Relaxed crystal structures

NaGdRhH6 (F-43m), relaxed in r2SCAN:
{"group": "F-43m", "cell": {"a": 7.067}, "sites": [["Na", "4a", 0, 0, 0], ["Gd", "4b", 0.5, 0.5, 0.5], ["Rh", "4c", 0.25, 0.25, 0.25], ["H", "24g", 0.01, 0.25, 0.25]]}

NaRh2H6 (P-6m2), relaxed in r2SCAN:
{"group": "P-6m2", "cell": {"a": 4.98, "c": 5.046}, "sites": [["Na", "1d", "1/3", "2/3", 0.5], ["Rh", "2g", 0, 0, 0.2487], ["H", "3j", 0.1409, 0.8591, 0], ["H", "3k", 0.859, 0.141, 0.5]]}

NaRh2H6 (Fm-3m), relaxed in r2SCAN:
{"group": "Fm-3m", "cell": {"a": 6.817}, "sites": [["Na", "4a", 0, 0, 0], ["Rh", "8c", 0.25, 0.25, 0.25], ["H", "24d", 0, 0.25, 0.25]]}

NaRhH6 (Amm2), relaxed in r2SCAN:
{"group": "Amm2", "cell": {"a": 3.202, "b": 5.161, "c": 9.205}, "sites": [["Rh", "2a", 0, 0, 0], ["Na", "2b", 0.5, 0, 0.6908], ["H", "2b", 0.5, 0, 0.0585], ["H", "2a", 0, 0, 0.1742], ["H", "4d", 0, 0.3038, 0.0376], ["H", "4d", 0, 0.1897, 0.8614]]}

NaTcH8 (Amm2), relaxed in r2SCAN:
{"group": "Amm2", "cell": {"a": 3.425, "b": 5.4, "c": 9.485}, "sites": [["Tc", "2a", 0, 0, 0], ["Na", "2b", 0.5, 0, 0.6377], ["H", "2b", 0.5, 0, 0.0597], ["H", "2a", 0, 0, 0.1721], ["H", "4d", 0, 0.2775, 0.0772], ["H", "8f", 0.1519, 0.2029, 0.8745]]}

NaReH8 (Amm2), relaxed in r2SCAN:
{"group": "Amm2", "cell": {"a": 3.478, "b": 5.521, "c": 9.25}, "sites": [["Re", "2a", 0, 0, 0], ["Na", "2b", 0.5, 0, 0.6543], ["H", "2b", 0.5, 0, 0.0675], ["H", "2a", 0, 0, 0.1809], ["H", "4d", 0, 0.2897, 0.0616], ["H", "8f", 0.2152, 0.1772, 0.8811]]}

NaRh2H7 (I4/mmm), relaxed in r2SCAN:
{"group": "I4/mmm", "cell": {"a": 3.202, "c": 16.728}, "sites": [["Na", "2b", 0, 0, 0.5], ["Rh", "4e", 0, 0, 0.1124], ["H", "2a", 0, 0, 0], ["H", "4e", 0, 0, 0.2043], ["H", "8g", 0, 0.5, 0.1457]]}

NaRh2H7 (Cmmm), relaxed in r2SCAN:
{"group": "Cmmm", "cell": {"a": 9.044, "b": 5.371, "c": 3.35}, "sites": [["Na", "2c", 0.5, 0, 0.5], ["Rh", "4g", 0.1886, 0, 0], ["H", "2a", 0, 0, 0], ["H", "8p", 0.1498, 0.3082, 0], ["H", "4h", 0.1595, 0, 0.5]]}
